Relaxed structures: F-43m InSb(110) on P63/mmc BaAgSb(10-12)

2 cells of InSb(110) on 1 of BaAgSb(10-12), with [1-10] along [1-210]; the film is strained by +5.0% and −4.6% in the plane and +0.6% along its normal. The learned potential PET-MAD placed the film on the substrate, for up to three pairs of terminations. DFT then relaxed up to 6 Å on each side of the interface, with the rest of the substrate held and the rest of the film rigid, and the same atoms of each slab alone.

The interface (16 Ag, 16 Ba, 20 In and 36 Sb atoms), relaxed in r2SCAN+rVV10:
88
Lattice="4.8441 0 0 0 12.4575 0 0 0 60.48" pbc="T T F"
Sb 0.006 7.747 7.207
Ag 2.424 1.588 7.456
Ba 2.424 5.281 7.514
Ba 0.002 11.232 7.696
Sb 0.002 2.489 8.04
Ag 2.429 8.707 8.162
Ag 0.003 4.399 10.138
Sb 2.424 10.691 10.173
Ba 0.001 7.975 10.711
Ba 2.421 1.774 10.789
Sb 2.423 5.298 11.224
Ag 0.004 11.579 11.249
Sb 0 0.974 13.306
Ag 2.422 7.203 13.306
Ba 0 4.559 13.822
Ba 2.422 10.788 13.822
Ag 2.422 1.916 14.339
Sb 0 8.144 14.339
Sb 2.422 3.799 16.407
Ag 0 10.028 16.407
Ba 0 1.156 16.923
Ba 2.422 7.385 16.923
Ag 0 4.741 17.44
Sb 2.422 10.97 17.44
Ag 2.422 0.396 19.508
Sb 0 6.625 19.508
Ba 2.422 3.981 20.024
Ba 0 10.21 20.024
Sb 0 1.338 20.541
Ag 2.422 7.566 20.541
Ag 0 3.221 22.609
Sb 2.422 9.45 22.609
Ba 2.422 0.578 23.125
Ba 0 6.807 23.125
Sb 2.422 4.163 23.642
Ag 0 10.392 23.642
Ag 2.422 6.043 25.664
Sb 0 12.35 25.677
Ba 2.421 9.61 26.219
Ba 4.843 3.427 26.312
Sb 0 6.975 26.669
Ag 2.422 0.809 26.811
Ag 0 8.829 28.769
Sb 2.422 2.732 29.074
Ba 2.421 6.237 29.171
Ba 0.001 12.321 29.194
Sb 2.422 9.817 29.731
Ag 0.001 3.74 30.203
Sb 4.841 6.369 31.841
In 2.414 1.976 32.142
In 2.42 8.167 32.082
Sb 4.836 0.501 32.342
Sb 2.415 3.671 34.431
In 4.837 5.16 34.418
Sb 2.418 9.757 34.416
In 4.84 11.284 34.528
Sb 4.838 0.493 36.776
In 2.417 2.006 36.776
Sb 4.838 6.722 36.776
In 2.417 8.235 36.776
Sb 2.416 3.608 39.097
In 4.839 5.121 39.097
Sb 2.416 9.836 39.097
In 4.839 11.349 39.097
Sb 4.838 0.493 41.418
In 2.417 2.006 41.418
Sb 4.838 6.722 41.418
In 2.417 8.235 41.418
Sb 2.416 3.608 43.739
In 4.839 5.121 43.739
Sb 2.416 9.836 43.739
In 4.839 11.349 43.739
Sb 4.838 0.493 46.06
In 2.417 2.006 46.06
Sb 4.838 6.722 46.06
In 2.417 8.235 46.06
Sb 2.416 3.608 48.382
In 4.839 5.121 48.381
Sb 2.416 9.836 48.382
In 4.839 11.349 48.381
Sb 4.84 0.536 50.675
Sb 4.84 6.765 50.675
In 2.421 2.06 50.765
In 2.421 8.289 50.765
In 4.837 4.653 52.515
In 4.837 10.882 52.515
Sb 2.414 3.364 53.296
Sb 2.414 9.593 53.296

The strained slab of F-43m InSb(110) alone (20 In and 20 Sb atoms), relaxed in r2SCAN+rVV10:
40
Lattice="4.8441 0 0 0 12.4575 0 0 0 34.56" pbc="T T F"
Sb 4.832 0.243 6.563
Sb 4.832 6.472 6.563
In 2.411 1.532 7.344
In 2.411 7.761 7.344
In 4.839 5.168 9.095
In 4.839 11.397 9.095
Sb 2.414 3.644 9.183
Sb 2.414 9.873 9.183
Sb 4.834 0.487 11.477
In 2.414 2 11.477
Sb 4.834 6.716 11.477
In 2.414 8.229 11.477
Sb 2.412 3.601 13.798
In 4.836 5.114 13.798
Sb 2.412 9.83 13.798
In 4.836 11.343 13.798
Sb 4.834 0.487 16.119
In 2.414 2 16.119
Sb 4.834 6.716 16.119
In 2.414 8.229 16.119
Sb 2.412 3.601 18.441
In 4.836 5.114 18.44
Sb 2.412 9.83 18.441
In 4.836 11.343 18.44
Sb 4.834 0.487 20.762
In 2.414 2 20.761
Sb 4.834 6.716 20.762
In 2.414 8.229 20.761
Sb 2.412 3.601 23.083
In 4.836 5.114 23.082
Sb 2.412 9.83 23.083
In 4.836 11.343 23.082
Sb 4.837 0.529 25.377
Sb 4.837 6.758 25.377
In 2.417 2.054 25.466
In 2.417 8.282 25.466
In 4.833 4.647 27.216
In 4.833 10.876 27.216
Sb 2.41 3.358 27.997
Sb 2.41 9.587 27.997
